Relaxed surfaces of ScSi (Pnma)

Miller indices refer to the conventional cell with roughly a = 7.2 Å, b = 3.7 Å, c = 5.5 Å. A slab's termination, or an adsorbate's site, needn't be the most stable one. Unless it was free, the lattice is the bulk crystal's, which may come from another functional.

A (210) slab (16 Sc and 16 Si atoms), relaxed in r2SCAN:
32
Lattice="5.336 0 0 0 10.406 0 0 0 23.5932" pbc="T T F"
Si 4.66 4.872 7.375
Si 3.344 10.075 7.375
Sc 3.315 2.387 7.709
Sc 4.689 7.59 7.709
Sc 0.616 0.289 8.223
Si 0.657 3.082 8.202
Sc 2.052 5.492 8.223
Si 2.011 8.285 8.202
Si 4.633 2.21 10.072
Si 3.371 7.413 10.072
Sc 4.677 4.965 10.18
Sc 3.327 10.168 10.18
Sc 2.037 2.95 10.756
Sc 0.631 8.153 10.756
Si 0.738 0.496 10.938
Si 1.93 5.699 10.938
Si 3.406 4.805 12.656
Si 4.598 10.008 12.656
Sc 4.705 2.351 12.837
Sc 3.299 7.554 12.837
Sc 2.009 0.336 13.413
Sc 0.659 5.539 13.413
Si 1.965 3.091 13.522
Si 0.703 8.294 13.522
Si 3.325 2.219 15.392
Sc 3.284 5.012 15.37
Si 4.679 7.422 15.392
Sc 4.72 10.215 15.37
Sc 0.647 2.914 15.885
Sc 2.021 8.117 15.885
Si 1.992 0.429 16.218
Si 0.676 5.632 16.218

A (211) slab (20 Sc and 20 Si atoms), relaxed in r2SCAN:
40
Lattice="6.4715 0 0 -2.3279 9.5454 0 0 0 25.5229" pbc="T T F"
Sc 0.125 0.392 7.591
Si 1.147 2.993 7.568
Si -0.034 8.218 7.913
Si 4.306 7.176 8.092
Sc 3.137 1.216 8.238
Sc 3.239 4.621 8.171
Si 5.381 2.859 8.357
Sc -0.005 5.451 8.697
Sc 2.088 7.965 9.713
Si 5.51 0.959 9.971
Si 4.36 6.192 10.334
Sc 1.168 2.695 10.381
Sc -1.145 8.764 10.442
Si 2.109 5.312 10.491
Si 3.286 0.971 10.903
Sc 4.403 3.489 11.035
Sc -0.004 6.044 12.127
Si 1.113 8.568 12.301
Sc 5.559 0.781 12.743
Si 2.278 4.264 12.687
Si 0.05 3.367 12.836
Sc 3.241 6.85 12.78
Si -1.113 8.609 13.222
Sc 2.332 1.587 13.395
Sc 4.397 4.143 14.488
Si -0.958 6.66 14.62
Si 0.219 2.319 15.032
Sc 1.16 4.936 15.142
Sc 1.145 8.413 15.081
Si 4.439 1.44 15.189
Si 3.29 6.672 15.552
Sc -2.088 9.211 15.81
Sc 2.333 2.18 16.826
Si 3.419 4.772 17.166
Sc -0.809 6.415 17.285
Si 4.493 0.455 17.431
Sc 5.561 3.011 17.352
Si 0.034 8.958 17.61
Sc 2.203 7.24 17.932
Si 1.181 4.638 17.955

A (101) slab (12 Sc and 12 Si atoms), relaxed in r2SCAN:
24
Lattice="3.6617 0 0 0 9.1173 0 0 0 27.339" pbc="T T F"
Sc 0.915 6.255 7.701
Si 2.746 4.456 8.492
Sc 0.915 2.406 8.603
Si 0.915 8.714 8.758
Si 2.746 0.766 9.79
Si 0.915 4.86 10.092
Sc 2.746 6.966 10.199
Sc 2.746 3.115 11.237
Sc 0.915 0.247 11.769
Sc 0.915 5.531 12.786
Si 2.746 7.62 12.905
Si 0.915 2.582 13.255
Si 2.746 3.915 14.084
Si 0.915 7.994 14.434
Sc 2.746 0.967 14.553
Sc 2.746 6.25 15.57
Sc 0.915 3.383 16.102
Sc 0.915 8.649 17.14
Si 2.746 1.638 17.247
Si 0.915 5.731 17.549
Si 2.746 6.901 18.581
Sc 2.746 4.091 18.736
Si 0.915 2.042 18.847
Sc 2.746 0.243 19.638

A (111) slab (16 Sc and 16 Si atoms), relaxed in r2SCAN:
32
Lattice="6.4715 0 0 2.0718 7.9855 0 0 0 25.6687" pbc="T T F"
Si 6.771 5.345 7.528
Si 3.503 1.199 8.146
Sc 5.601 2.917 8.205
Sc 2.312 3.758 8.552
Sc 4.552 6.566 8.757
Si 1.259 1.212 8.912
Sc 7.589 7.483 9.133
Si 6.711 4.985 9.866
Si 4.447 4.218 10.253
Sc 3.509 1.654 10.892
Si 3.464 7.855 10.971
Sc 6.739 2.596 11.298
Sc 2.336 5.381 11.601
Si 5.63 0.136 11.845
Sc 5.572 6.34 11.976
Si 4.616 3.827 12.637
Si 2.368 3.012 13.031
Sc 1.412 0.499 13.692
Si 7.825 6.703 13.824
Sc 4.647 1.458 14.068
Sc 6.716 4.243 14.371
Si 5.592 6.969 14.698
Sc 3.475 5.185 14.777
Si 2.536 2.621 15.415
Si 6.744 1.853 15.803
Sc 7.938 7.341 16.536
Si 5.725 5.627 16.757
Sc 2.432 0.273 16.912
Sc 4.672 3.081 17.117
Sc 1.383 3.922 17.463
Si 3.481 5.64 17.523
Si 6.684 1.494 18.141

A (001) slab (12 Sc and 12 Si atoms), relaxed in r2SCAN:
24
Lattice="3.6617 0 0 0 7.3927 0 0 0 29.6506" pbc="T T F"
Sc 2.746 5.132 7.572
Si 0.915 7.032 7.604
Si 0.915 3.382 8.724
Sc 2.746 1.259 8.754
Si 2.746 3.958 10.192
Sc 0.915 6.042 10.157
Si 2.746 0.299 11.436
Sc 0.915 2.36 11.511
Sc 2.746 5.018 12.777
Si 0.915 7.103 12.895
Si 0.915 3.406 14.095
Sc 2.746 1.335 14.196
Sc 0.915 6.058 15.455
Si 2.746 3.987 15.556
Si 2.746 0.29 16.756
Sc 0.915 2.375 16.874
Sc 2.746 5.033 18.14
Si 0.915 7.094 18.215
Sc 2.746 1.351 19.494
Si 0.915 3.435 19.459
Si 2.746 4.01 20.927
Sc 0.915 6.134 20.896
Si 2.746 0.361 22.047
Sc 0.915 2.261 22.078

A (112) slab (20 Sc and 20 Si atoms), relaxed in r2SCAN:
40
Lattice="8.2499 0 0 -3.2505 8.4581 0 0 0 23.9863" pbc="T T F"
Sc 0.82 0.53 7.575
Sc 2.555 6.997 7.636
Si 5.17 3.099 7.732
Si 6.485 1.11 7.834
Si 0.392 5.132 7.756
Si -0.177 7.423 7.81
Sc 5.857 5.732 8.277
Sc 2.554 3.689 8.354
Sc -0.717 3.169 9.437
Sc 4.234 0.985 9.45
Si 3.561 5.667 9.841
Si 1.57 1.647 9.904
Si -1.4 7.689 9.904
Si 4.884 3.659 10.055
Sc 4.169 8.336 10.242
Sc 0.838 6.138 10.335
Sc 5.888 5.74 11.621
Sc 2.578 3.569 11.655
Si 1.89 8.224 11.811
Si 0.219 1.82 11.943
Si -0.095 4.177 12.043
Si 3.233 6.231 12.175
Sc 5.796 2.427 12.331
Sc 2.486 0.256 12.365
Sc 0.954 6.118 13.745
Sc 4.285 8.317 13.651
Si 3.489 2.337 13.932
Si 4.813 0.329 14.145
Si -1.446 4.35 14.082
Si -1.727 6.766 14.082
Sc 0.841 2.827 14.55
Sc 4.14 5.012 14.536
Sc 5.82 2.308 15.633
Sc 2.517 0.265 15.709
Si -0.268 0.864 16.23
Si 1.889 4.886 16.152
Si 5.301 7.031 16.176
Si 3.204 2.898 16.255
Sc 2.568 7.458 16.35
Sc -0.696 5.467 16.411

A (203) slab (28 Sc and 28 Si atoms), relaxed in r2SCAN:
56
Lattice="3.6617 0 0 0 24.6123 0 0 0 26.0962" pbc="T T F"
Si 0.915 14.18 7.674
Sc 0.915 20.935 7.711
Sc 0.915 16.987 7.913
Si 2.746 19.028 8.168
Si 0.915 10.176 8.271
Sc 2.746 12.175 8.574
Si 2.746 15.171 8.811
Sc 2.746 8.359 9.01
Sc 0.915 5.307 9.173
Si 0.915 23.171 9.194
Sc 0.915 1.349 9.522
Si 2.746 3.386 9.799
Si 0.915 19.144 9.816
Sc 2.746 21.197 10.299
Si 2.746 24.142 10.415
Sc 2.746 17.244 10.641
Sc 0.915 14.315 10.673
Si 0.915 7.39 10.878
Sc 0.915 10.373 10.971
Si 0.915 3.499 11.417
Si 2.746 12.408 11.445
Sc 2.746 5.543 11.882
Si 2.746 8.532 11.951
Sc 2.746 1.591 12.242
Sc 0.915 23.281 12.268
Si 0.915 16.358 12.52
Sc 0.915 19.334 12.588
Si 0.915 12.505 13.023
Si 2.746 21.362 13.073
Sc 2.746 14.533 13.508
Si 2.746 17.509 13.576
Sc 2.746 10.586 13.828
Sc 0.915 7.664 13.854
Si 0.915 0.723 14.145
Sc 0.915 3.712 14.215
Si 2.746 5.755 14.679
Si 0.915 21.459 14.651
Sc 2.746 23.494 15.125
Si 2.746 1.865 15.219
Sc 2.746 19.552 15.423
Sc 0.915 16.623 15.455
Si 0.915 9.725 15.681
Sc 0.915 12.67 15.797
Si 0.915 5.869 16.297
Si 2.746 14.723 16.28
Sc 2.746 7.906 16.574
Sc 2.746 3.948 16.923
Si 2.746 10.696 16.902
Sc 0.915 0.896 17.086
Si 0.915 18.696 17.285
Sc 0.915 21.692 17.522
Si 2.746 23.691 17.825
Si 0.915 14.839 17.928
Sc 2.746 16.88 18.183
Sc 2.746 12.933 18.385
Si 2.746 19.687 18.422

A (312) slab (28 Sc and 28 Si atoms), relaxed in r2SCAN:
56
Lattice="9.0612 0 0 -0.1829 9.8234 0 0 0 26.1728" pbc="T T F"
Sc 8.812 0.354 7.639
Sc 6.5 5.201 7.71
Si 7.901 7.463 7.934
Si 1.25 2.664 8.036
Si 7.968 2.961 8.249
Si 1.133 8.009 8.334
Sc 0.38 5.289 8.995
Sc 2.542 0.474 9.054
Sc 5.651 8.674 9.146
Sc 3.419 3.763 9.245
Si 4.845 6.083 9.56
Si 7.297 1.103 9.699
Si 4.949 1.56 9.816
Si 7.188 6.48 10.087
Sc 6.486 3.828 10.603
Sc 8.63 8.776 10.568
Sc 0.465 2.34 10.74
Sc 2.573 7.298 10.658
Si 1.877 4.684 11.242
Si 4.121 9.527 11.282
Si 1.975 0.188 11.66
Si 4.216 5.041 11.698
Sc 3.523 2.402 12.208
Sc 5.619 7.368 12.194
Sc 6.551 0.915 12.347
Sc 8.686 5.874 12.316
Si 7.986 3.244 12.848
Si 1.168 8.077 12.934
Si 7.893 8.614 13.239
Si 1.258 3.623 13.325
Sc 2.693 5.952 13.826
Sc 0.558 0.993 13.857
Sc 5.721 4.465 13.965
Sc 3.443 9.323 13.979
Si 5.028 1.826 14.474
Si 7.269 6.679 14.513
Si 7.367 2.183 14.931
Si 4.94 7.163 14.89
Sc 8.779 4.527 15.433
Sc 6.488 9.393 15.515
Sc 2.758 3.039 15.569
Sc 0.431 7.914 15.605
Si 2.056 0.387 16.086
Si 4.295 5.307 16.357
Si 1.947 5.764 16.474
Si 4.399 0.784 16.613
Sc 5.825 3.104 16.928
Sc 3.41 8.016 17.027
Sc 6.702 6.393 17.119
Sc 8.864 1.578 17.178
Si 7.928 8.681 17.839
Si 1.276 3.906 17.923
Si 7.994 4.203 18.136
Si 1.16 9.227 18.239
Sc 2.744 1.666 18.463
Sc 0.432 6.513 18.534

A (102) slab (20 Sc and 20 Si atoms), relaxed in r2SCAN:
40
Lattice="3.6617 0 0 0 15.7189 0 0 0 26.1131" pbc="T T F"
Si 0.915 13.653 7.44
Si 0.915 9.621 7.642
Sc 0.915 0.704 7.94
Sc 0.915 4.696 8.005
Sc 2.746 11.575 8.134
Sc 2.746 7.746 8.185
Si 2.746 2.715 8.413
Si 2.746 14.533 8.665
Si 0.915 6.586 9.943
Si 0.915 2.662 10.035
Sc 0.915 9.544 10.35
Sc 0.915 13.494 10.434
Sc 2.746 0.695 10.689
Sc 2.746 4.637 10.73
Si 2.746 11.524 11.015
Si 2.746 7.611 11.134
Si 0.915 15.343 12.476
Si 0.915 11.462 12.595
Sc 0.915 2.579 12.825
Sc 0.915 6.533 12.913
Sc 2.746 9.477 13.2
Sc 2.746 13.432 13.288
Si 2.746 4.549 13.518
Si 2.746 0.668 13.637
Si 0.915 8.4 14.979
Si 0.915 4.486 15.098
Sc 0.915 11.374 15.383
Sc 0.915 15.315 15.424
Sc 2.746 2.517 15.679
Sc 2.746 6.466 15.763
Si 2.746 13.349 16.078
Si 2.746 9.425 16.17
Si 0.915 1.478 17.448
Si 0.915 13.295 17.7
Sc 0.915 8.264 17.928
Sc 0.915 4.436 17.98
Sc 2.746 11.315 18.108
Sc 2.746 15.307 18.173
Si 2.746 6.389 18.471
Si 2.746 2.358 18.673

A (103) slab (24 Sc and 24 Si atoms), relaxed in r2SCAN:
48
Lattice="3.6617 0 0 0 22.8111 0 0 0 25.4488" pbc="T T F"
Si 0.915 0.525 7.546
Si 0.915 4.518 7.823
Sc 2.746 21.474 7.928
Sc 2.746 2.377 8.277
Sc 0.915 7.195 8.608
Si 2.746 5.248 9.143
Sc 0.915 11.12 9.053
Si 0.915 16.085 9.174
Si 2.746 9.126 9.294
Si 0.915 20.016 9.444
Sc 2.746 14.168 9.519
Sc 2.746 17.95 9.939
Sc 0.915 0.123 10.251
Si 2.746 20.908 10.745
Sc 0.915 4.023 10.783
Si 0.915 8.909 10.903
Si 2.746 1.999 11.128
Si 0.915 12.826 11.134
Sc 2.746 6.901 11.356
Sc 2.746 10.815 11.758
Sc 0.915 15.723 11.87
Si 2.746 13.714 12.423
Sc 0.915 19.656 12.394
Si 0.915 1.751 12.69
Si 2.746 17.617 12.759
Si 0.915 5.654 13.026
Sc 2.746 22.523 13.055
Sc 2.746 3.645 13.579
Sc 0.915 8.553 13.691
Sc 0.915 12.467 14.093
Si 2.746 6.542 14.315
Si 0.915 17.369 14.321
Si 2.746 10.459 14.546
Sc 2.746 15.345 14.666
Si 0.915 21.271 14.704
Sc 2.746 19.245 15.198
Sc 0.915 1.418 15.51
Sc 0.915 5.2 15.93
Si 2.746 22.163 16.005
Si 0.915 10.242 16.155
Si 2.746 3.283 16.275
Si 0.915 14.12 16.306
Sc 2.746 8.248 16.395
Sc 2.746 12.174 16.841
Sc 0.915 16.991 17.172
Sc 0.915 20.705 17.521
Si 2.746 14.85 17.626
Si 2.746 18.843 17.903

A (213) slab (28 Sc and 28 Si atoms), relaxed in r2SCAN:
56
Lattice="9.8251 0 0 -2.8332 10.0128 0 0 0 24.4226" pbc="T T F"
Si 5.895 4.826 7.48
Sc 6.743 2.279 7.622
Si 0.698 5.131 7.692
Sc 3.294 4.055 7.863
Si 2.407 6.719 7.953
Si 6.938 6.905 8.025
Sc -0.314 7.611 7.96
Sc 5.986 9.388 8.24
Si 4.458 1.756 8.877
Si 9.083 2.003 9.006
Sc 2.574 9.192 8.985
Sc 8.167 4.734 9.243
Sc 1.881 0.841 9.319
Si 1.093 3.508 9.387
Si 5.541 3.821 9.634
Sc 4.647 6.422 9.576
Sc 1.275 6.065 10.424
Si 0.313 8.681 10.411
Si 4.772 8.98 10.613
Sc 7.524 7.801 10.655
Sc 6.802 1.608 10.778
Si 9.508 0.435 10.856
Si 4.17 0.739 11.107
Sc 3.242 3.315 11.121
Si -1.045 5.616 11.831
Sc -0.1 3.001 11.852
Si 3.441 5.919 12.111
Sc 6.16 4.725 12.164
Si 5.317 7.374 12.311
Sc 2.598 8.568 12.258
Sc 1.866 0.279 12.57
Si -0.021 7.677 12.591
Si 7.422 2.541 13.315
Sc 5.517 9.978 13.301
Sc 4.789 1.672 13.645
Si 2.083 2.845 13.566
Si 3.987 4.313 13.81
Sc 1.234 5.492 13.768
Si 8.446 4.612 14.011
Sc 7.484 7.228 13.998
Sc 4.111 6.871 14.846
Si 3.218 9.472 14.788
Si -2.16 9.785 15.035
Sc -0.115 2.439 15.104
Sc 0.592 8.559 15.18
Si 2.509 1.277 15.417
Sc 6.185 4.101 15.438
Si 7.134 1.524 15.546
Sc 2.773 3.905 16.182
Si 1.82 6.388 16.398
Sc -0.752 5.682 16.463
Si 6.352 6.574 16.47
Sc 5.464 9.238 16.56
Si -1.764 8.162 16.73
Sc 4.849 1.001 16.801
Si 2.864 8.467 16.943
